Relaxed structures: I4/mmm In(001) on I-42d AgGaS2(110)

8 cells of In(001) on 2 of AgGaS2(110), with [010] along [1-11]; the film is strained by −0.7% and −3.8% in the plane and +4.9% along its normal. The learned potential PET-MAD placed the film on the substrate, for up to three pairs of terminations. DFT then relaxed up to 6 Å on each side of the interface, with the rest of the substrate held and the rest of the film rigid, and the same atoms of each slab alone.

The interface (Ag22Ga22In40S44), relaxed in r2SCAN+rVV10:
128
Lattice="6.56 0 0 -3.0938 12.75 0 0 0 46.08" pbc="T T F"
S 2.85 5.71 6.506
S 1.303 12.085 6.506
S 0.042 2.32 7.16
S -1.504 8.695 7.16
Ga 6.098 0.163 7.534
Ag 2.267 3.533 7.479
Ga 4.551 6.538 7.534
Ag 0.72 9.908 7.479
Ag 1.957 6.259 8.812
Ag 0.41 12.634 8.812
S -0.564 5.521 8.925
S -2.111 11.896 8.925
Ga 5.769 3.246 9.05
Ga 4.222 9.621 9.05
S 3.637 2.438 9.271
S 2.09 8.813 9.271
S 0.32 2.533 10.935
S -1.227 8.908 10.935
Ag 6.537 0.018 11.111
Ga 2.497 3.181 11.095
Ag 4.991 6.393 11.111
Ga 0.95 9.556 11.095
S 2.626 5.462 11.207
S 1.079 11.837 11.207
S 3.425 2.27 12.963
S 1.878 8.645 12.963
Ga 3.28 0 13.116
Ag -0.773 3.188 13.116
Ga 1.733 6.375 13.116
Ag -2.32 9.562 13.116
S -0.439 5.699 13.27
S -1.986 12.074 13.27
S 2.841 5.699 14.99
S 1.294 12.074 14.99
Ga 0 0 15.144
Ag 2.507 3.188 15.144
Ga -1.547 6.375 15.144
Ag 0.96 9.562 15.144
S 0.145 2.27 15.297
S -1.402 8.645 15.297
S -0.629 5.457 17.018
S -2.175 11.832 17.018
Ag 3.28 0 17.171
Ga -0.773 3.188 17.171
Ag 1.733 6.375 17.171
Ga -2.32 9.562 17.171
S 3.615 2.511 17.325
S 2.068 8.886 17.325
S 0.335 2.511 19.045
S -1.212 8.886 19.045
Ag 0 0 19.199
Ga 2.507 3.188 19.199
Ag -1.547 6.375 19.199
Ga 0.96 9.562 19.199
S 2.651 5.457 19.352
S 1.105 11.832 19.352
S 3.425 2.27 21.073
S 1.878 8.645 21.073
Ga 3.28 0 21.226
Ag -0.773 3.188 21.226
Ga 1.733 6.375 21.226
Ag -2.32 9.562 21.226
S -0.439 5.699 21.38
S -1.986 12.074 21.38
S 2.872 5.656 23.055
S 1.313 12.054 23.063
Ga 0.004 0.013 23.263
Ag 2.532 3.14 23.298
Ga -1.533 6.365 23.277
Ag 0.985 9.555 23.269
S 0.144 2.283 23.405
S -1.382 8.638 23.372
Ag 3.186 0.037 25.12
S -0.698 5.464 25.221
Ag 1.695 6.24 25.171
Ga 4.206 9.544 25.213
S -2.235 11.829 25.173
Ga 5.781 3.173 25.291
S 2.081 8.777 25.394
S 3.621 2.511 25.484
S -1.182 8.853 27.044
S 0.397 2.468 27.128
Ga 1.023 9.668 27.206
S 1.196 11.926 27.198
Ga 2.607 3.26 27.413
S 2.645 5.542 27.377
Ag -2.842 12.537 27.644
Ag -1.438 6.184 27.685
In 0.932 6.269 29.228
In -2.226 10.063 29.245
In -0.2 12.214 29.348
In -0.524 3.69 29.449
In 3.365 2.288 29.8
In 1.516 9.139 29.764
In 3.964 6.989 30.137
In 6.298 0.615 30.235
In 1.42 11.639 32.03
In 1.79 5.385 32.084
In 1.464 2.33 32.222
In -1.148 8.79 32.171
In -1.714 11.83 32.428
In 4.789 2.302 32.471
In 5.124 5.476 32.478
In 2.023 8.578 32.58
In 0.064 0.655 34.777
In 3.345 0.655 34.777
In 0.111 3.842 34.777
In 3.391 3.842 34.777
In 0.158 7.03 34.777
In 3.438 7.03 34.777
In 0.204 10.217 34.777
In 3.484 10.217 34.777
In 1.727 2.24 37.207
In 5.007 2.24 37.207
In 1.774 5.427 37.207
In 5.054 5.427 37.207
In -1.46 8.615 37.207
In 1.82 8.615 37.207
In -1.413 11.802 37.207
In 1.867 11.802 37.207
In 0.064 0.65 39.645
In 3.344 0.65 39.645
In 0.11 3.838 39.645
In 3.39 3.838 39.645
In 0.157 7.025 39.645
In 3.437 7.025 39.645
In 0.204 10.213 39.645
In 3.484 10.213 39.645

The strained slab of I4/mmm In(001) alone (In40), relaxed in r2SCAN+rVV10:
40
Lattice="6.56 0 0 -3.0938 12.75 0 0 0 23.04" pbc="T T F"
In 0.091 0.669 6.654
In 3.371 0.669 6.654
In 0.138 3.856 6.654
In 3.418 3.856 6.654
In 0.184 7.044 6.654
In 3.464 7.044 6.654
In 0.231 10.231 6.654
In 3.511 10.231 6.654
In 1.755 2.261 9.091
In 5.035 2.261 9.091
In 1.801 5.448 9.091
In 5.081 5.448 9.091
In -1.432 8.636 9.091
In 1.848 8.636 9.091
In -1.385 11.823 9.091
In 1.895 11.823 9.091
In 0.093 0.671 11.519
In 3.373 0.671 11.519
In 0.14 3.859 11.519
In 3.42 3.859 11.519
In 0.186 7.046 11.519
In 3.466 7.046 11.519
In 0.233 10.234 11.519
In 3.513 10.234 11.519
In 1.756 2.256 13.948
In 5.036 2.256 13.948
In 1.802 5.444 13.948
In 5.082 5.444 13.948
In -1.431 8.631 13.948
In 1.849 8.631 13.948
In -1.385 11.819 13.948
In 1.896 11.819 13.948
In 0.092 0.666 16.386
In 3.373 0.666 16.386
In 0.139 3.854 16.386
In 3.419 3.854 16.386
In 0.186 7.041 16.386
In 3.466 7.041 16.386
In 0.232 10.229 16.386
In 3.512 10.229 16.386
